Relaxed structures: Nb3Ru4Cu

One point defect at a time was put into Nb3Ru4Cu: Nb vacancy (8-fold site); Cu-on-Nb antisite (14-fold site). The perfect cell has 32 atoms. Its lattice was held, and the atoms relaxed.

Nb3Ru4Cu (I4/mmm), relaxed in r2SCAN+D3(BJ):
{"group": "I4/mmm", "cell": {"a": 4.403, "c": 12.238}, "sites": [["Cu", "2b", 0, 0, 0.5], ["Nb", "2a", 0, 0, 0], ["Nb", "4e", 0, 0, 0.2593], ["Ru", "8g", 0, 0.5, 0.1261]]}

A neutral Nb vacancy (8-fold site) in Nb3Ru4Cu (I4/mmm), 32-atom cell, relaxed in r2SCAN:
{"group": "I4/mmm", "cell": {"a": 6.255, "c": 24.589}, "sites": [["Cu", "4c", 0, 0.5, 0], ["Cu", "4e", 0, 0, 0.2525], ["Nb", "2b", 0, 0, 0.5], ["Nb", "4d", 0, 0.5, 0.25], ["Nb", "4e", 0, 0, 0.1235], ["Nb", "4e", 0, 0, 0.3721], ["Nb", "8g", 0, 0.5, 0.1178], ["Ru", "16m", 0.2469, 0.2469, 0.1854], ["Ru", "16m", 0.2495, 0.2495, 0.0611]]}

A neutral Nb vacancy (8-fold site) in Nb3Ru4Cu (I4/mmm), 32-atom cell, relaxed in PBEsol:
{"group": "I4/mmm", "cell": {"a": 6.213, "c": 24.46}, "sites": [["Cu", "4c", 0, 0.5, 0], ["Cu", "4e", 0, 0, 0.2529], ["Nb", "2b", 0, 0, 0.5], ["Nb", "4d", 0, 0.5, 0.25], ["Nb", "4e", 0, 0, 0.1229], ["Nb", "4e", 0, 0, 0.3725], ["Nb", "8g", 0, 0.5, 0.1179], ["Ru", "16m", 0.2465, 0.2465, 0.1853], ["Ru", "16m", 0.2482, 0.2482, 0.0606]]}

A neutral Nb vacancy (8-fold site) in Nb3Ru4Cu (I4/mmm), 32-atom cell, relaxed in r2SCAN+D3(BJ):
{"group": "I4/mmm", "cell": {"a": 6.227, "c": 24.475}, "sites": [["Cu", "4c", 0, 0.5, 0], ["Cu", "4e", 0, 0, 0.2524], ["Nb", "2b", 0, 0, 0.5], ["Nb", "4d", 0, 0.5, 0.25], ["Nb", "4e", 0, 0, 0.1233], ["Nb", "4e", 0, 0, 0.3723], ["Nb", "8g", 0, 0.5, 0.1178], ["Ru", "16m", 0.2469, 0.2469, 0.1854], ["Ru", "16m", 0.2487, 0.2487, 0.0607]]}

A neutral Cu-on-Nb antisite (14-fold site) in Nb3Ru4Cu (I4/mmm), 32-atom cell, relaxed in r2SCAN:
{"group": "I4mm", "cell": {"a": 6.255, "c": 24.589}, "sites": [["Cu", "2a", 0, 0, 0.0041], ["Cu", "2a", 0, 0, 0.498], ["Cu", "2a", 0, 0, 0.626], ["Cu", "4b", 0, 0.5, 0.2498], ["Nb", "2a", 0, 0, 0.1168], ["Nb", "2a", 0, 0, 0.2487], ["Nb", "2a", 0, 0, 0.38], ["Nb", "2a", 0, 0, 0.7443], ["Nb", "2a", 0, 0, 0.8779], ["Nb", "4b", 0, 0.5, 0.0017], ["Nb", "4b", 0, 0.5, 0.1302], ["Nb", "4b", 0, 0.5, 0.3698], ["Ru", "8c", 0.2434, 0.2434, 0.5634], ["Ru", "8c", 0.2442, 0.2442, 0.1872], ["Ru", "8c", 0.2475, 0.2475, 0.8133], ["Ru", "8c", 0.2483, 0.2483, 0.9363]]}

A neutral Cu-on-Nb antisite (14-fold site) in Nb3Ru4Cu (I4/mmm), 32-atom cell, relaxed in PBEsol:
{"group": "I4mm", "cell": {"a": 6.213, "c": 24.46}, "sites": [["Cu", "2a", 0, 0, 0.0049], ["Cu", "2a", 0, 0, 0.4971], ["Cu", "2a", 0, 0, 0.6271], ["Cu", "4b", 0, 0.5, 0.2497], ["Nb", "2a", 0, 0, 0.117], ["Nb", "2a", 0, 0, 0.2492], ["Nb", "2a", 0, 0, 0.3799], ["Nb", "2a", 0, 0, 0.7442], ["Nb", "2a", 0, 0, 0.8772], ["Nb", "4b", 0, 0.5, 0.0017], ["Nb", "4b", 0, 0.5, 0.1299], ["Nb", "4b", 0, 0.5, 0.3702], ["Ru", "8c", 0.2419, 0.2419, 0.5634], ["Ru", "8c", 0.2437, 0.2437, 0.1872], ["Ru", "8c", 0.2473, 0.2473, 0.8131], ["Ru", "8c", 0.2474, 0.2474, 0.9365]]}

A neutral Cu-on-Nb antisite (14-fold site) in Nb3Ru4Cu (I4/mmm), 32-atom cell, relaxed in r2SCAN+D3(BJ):
{"group": "I4mm", "cell": {"a": 6.227, "c": 24.475}, "sites": [["Cu", "2a", 0, 0, 0.0041], ["Cu", "2a", 0, 0, 0.4979], ["Cu", "2a", 0, 0, 0.6261], ["Cu", "4b", 0, 0.5, 0.2498], ["Nb", "2a", 0, 0, 0.1169], ["Nb", "2a", 0, 0, 0.2488], ["Nb", "2a", 0, 0, 0.3799], ["Nb", "2a", 0, 0, 0.7443], ["Nb", "2a", 0, 0, 0.8778], ["Nb", "4b", 0, 0.5, 0.0017], ["Nb", "4b", 0, 0.5, 0.1301], ["Nb", "4b", 0, 0.5, 0.3699], ["Ru", "8c", 0.2431, 0.2431, 0.5634], ["Ru", "8c", 0.2444, 0.2444, 0.1872], ["Ru", "8c", 0.2475, 0.2475, 0.8132], ["Ru", "8c", 0.2482, 0.2482, 0.9364]]}
